Relaxed point defects in Fe5Ni7 (P4/mmm)

Each is one defect in a periodic cell, named by the atoms that it adds and removes. Nearby atoms may have rearranged, and its site needn't be the most stable one. Unless it was free, the lattice is the bulk crystal's, which may come from another functional.

One Fe vacancy (Fe39Ni56, net moment 151.4 μB), relaxed in r2SCAN:
95
Lattice="7.0706 7.0706 0 -7.0706 7.0706 0 0 0 10.6151" pbc="T T T"
Fe -3.535 3.535 0.006
Fe 0 3.528 0.01
Fe 3.535 3.535 0.006
Ni -1.774 5.297 0.012
Ni 1.774 5.297 0.012
Fe -3.543 7.071 0.01
Fe 0 7.071 0
Fe 3.543 7.071 0.01
Ni -1.774 8.844 0.012
Ni 1.774 8.844 0.012
Fe 0 10.613 0.01
Ni 0 1.76 1.725
Ni 0 5.302 1.737
Ni -5.31 7.071 1.725
Ni -1.769 7.071 1.737
Ni 1.769 7.071 1.737
Ni 5.31 7.071 1.725
Ni 0 8.84 1.737
Ni 0 12.381 1.725
Ni -1.768 3.522 1.759
Ni 1.768 3.522 1.759
Ni -3.548 5.303 1.759
Ni 3.548 5.303 1.759
Ni -3.548 8.839 1.759
Ni 3.548 8.839 1.759
Ni -1.768 10.619 1.759
Ni 1.768 10.619 1.759
Fe -1.655 1.655 3.538
Fe 1.655 1.655 3.538
Fe -3.535 3.535 3.531
Fe 0 3.53 3.535
Fe 3.535 3.535 3.531
Fe -1.761 5.309 3.537
Fe 1.761 5.309 3.537
Fe -5.415 5.415 3.538
Fe 5.415 5.415 3.538
Fe -3.541 7.071 3.535
Fe 0 7.071 3.531
Fe 3.541 7.071 3.535
Fe -1.761 8.832 3.537
Fe 1.761 8.832 3.537
Fe 0 10.612 3.535
Ni 0 1.76 5.325
Ni -1.77 3.522 5.283
Ni 1.77 3.522 5.283
Ni -3.548 5.301 5.283
Ni 0 5.302 5.305
Ni 3.548 5.301 5.283
Ni -5.31 7.071 5.325
Ni -1.768 7.071 5.305
Ni 1.768 7.071 5.305
Ni 5.31 7.071 5.325
Ni -3.548 8.84 5.283
Ni 0 8.839 5.305
Ni 3.548 8.84 5.283
Ni -1.77 10.619 5.283
Ni 1.77 10.619 5.283
Ni 0 12.381 5.325
Fe 0 0 7.086
Fe -1.773 1.773 7.088
Fe 1.773 1.773 7.088
Fe -3.535 3.535 7.073
Fe 0 3.535 7.071
Fe 3.535 3.535 7.073
Fe -5.297 5.297 7.088
Fe -1.772 5.298 7.069
Fe 1.772 5.298 7.069
Fe 5.297 5.297 7.088
Fe -3.536 7.071 7.071
Fe 0 7.071 7.085
Fe 3.536 7.071 7.071
Fe -1.772 8.843 7.069
Fe 1.772 8.843 7.069
Fe 0 10.607 7.071
Ni 0 1.772 8.88
Ni -1.768 3.539 8.876
Ni 1.768 3.539 8.876
Ni -3.532 5.303 8.876
Ni 0 5.301 8.884
Ni 3.532 5.303 8.876
Ni -5.299 7.071 8.88
Ni -1.769 7.071 8.884
Ni 1.769 7.071 8.884
Ni 5.299 7.071 8.88
Ni -3.532 8.838 8.876
Ni 0 8.84 8.884
Ni 3.532 8.838 8.876
Ni -1.768 10.603 8.876
Ni 1.768 10.603 8.876
Ni 0 12.369 8.88
Fe 0 0 10.613
Ni -1.774 1.774 10.611
Ni 1.774 1.774 10.611
Ni -5.296 5.296 10.611
Ni 5.296 5.296 10.611

One Ni vacancy (Fe40Ni55, net moment 152.6 μB), relaxed in r2SCAN:
95
Lattice="7.0706 7.0706 0 -7.0706 7.0706 0 0 0 10.6151" pbc="T T T"
Fe 0.047 0.047 0
Ni -1.745 1.768 0
Fe -3.534 3.537 0
Fe 0.047 3.488 0
Fe 3.488 3.488 0
Ni -5.303 5.325 0
Ni -1.768 5.303 0
Ni 1.768 5.281 0
Ni 5.303 5.303 0
Fe -3.582 7.118 0
Fe -0.002 7.069 0
Fe 3.537 7.069 0
Ni -1.79 8.838 0
Ni 1.768 8.838 0
Fe -0.002 10.608 0
Ni -0.006 1.768 1.742
Ni -1.762 3.537 1.727
Ni 1.768 3.541 1.742
Ni -3.533 5.308 1.727
Ni -0.002 5.297 1.727
Ni 3.537 5.297 1.727
Ni -5.303 7.065 1.742
Ni -1.773 7.069 1.727
Ni 1.768 7.07 1.73
Ni 5.308 7.069 1.727
Ni -3.53 8.838 1.742
Ni -0.001 8.838 1.73
Ni 3.536 8.838 1.73
Ni -1.773 10.608 1.727
Ni 1.768 10.607 1.73
Ni -0.002 12.379 1.727
Fe -1.767 1.768 3.532
Fe 1.768 1.768 3.506
Fe -3.534 3.537 3.526
Fe -0.002 3.537 3.533
Fe 3.537 3.537 3.533
Fe -5.303 5.303 3.532
Fe -1.768 5.303 3.534
Fe 1.768 5.303 3.532
Fe 5.303 5.303 3.534
Fe -3.533 7.069 3.533
Fe -0.001 7.069 3.526
Fe 3.537 7.069 3.526
Fe 7.069 7.069 3.533
Fe -1.768 8.838 3.532
Fe 1.768 8.838 3.534
Fe -0.001 10.607 3.526
Ni 0.004 1.768 5.308
Ni -1.768 3.536 5.308
Ni 1.768 3.532 5.308
Ni -3.535 5.303 5.308
Ni 0 5.303 5.308
Ni 3.536 5.303 5.308
Ni -5.303 7.074 5.308
Ni -1.767 7.07 5.308
Ni 1.768 7.071 5.308
Ni 5.303 7.07 5.308
Ni -3.539 8.838 5.308
Ni 0 8.838 5.308
Ni 3.535 8.838 5.308
Ni -1.767 10.606 5.308
Ni 1.768 10.606 5.308
Ni 0 12.373 5.308
Fe -1.767 1.768 7.083
Fe 1.768 1.768 7.109
Fe -3.534 3.537 7.089
Fe -0.002 3.537 7.082
Fe 3.537 3.537 7.082
Fe -5.303 5.303 7.083
Fe -1.768 5.303 7.081
Fe 1.768 5.303 7.083
Fe 5.303 5.303 7.081
Fe -3.533 7.069 7.082
Fe -0.001 7.069 7.089
Fe 3.537 7.069 7.089
Fe 7.069 7.069 7.082
Fe -1.768 8.838 7.083
Fe 1.768 8.838 7.081
Fe -0.001 10.607 7.089
Ni -0.006 1.768 8.873
Ni -1.762 3.537 8.888
Ni 1.768 3.541 8.873
Ni -3.533 5.308 8.888
Ni -0.002 5.297 8.888
Ni 3.537 5.297 8.888
Ni -5.303 7.065 8.873
Ni -1.773 7.069 8.888
Ni 1.768 7.07 8.885
Ni 5.308 7.069 8.888
Ni -3.53 8.838 8.873
Ni -0.001 8.838 8.885
Ni 3.536 8.838 8.885
Ni -1.773 10.608 8.888
Ni 1.768 10.607 8.885
Ni -0.002 12.379 8.888
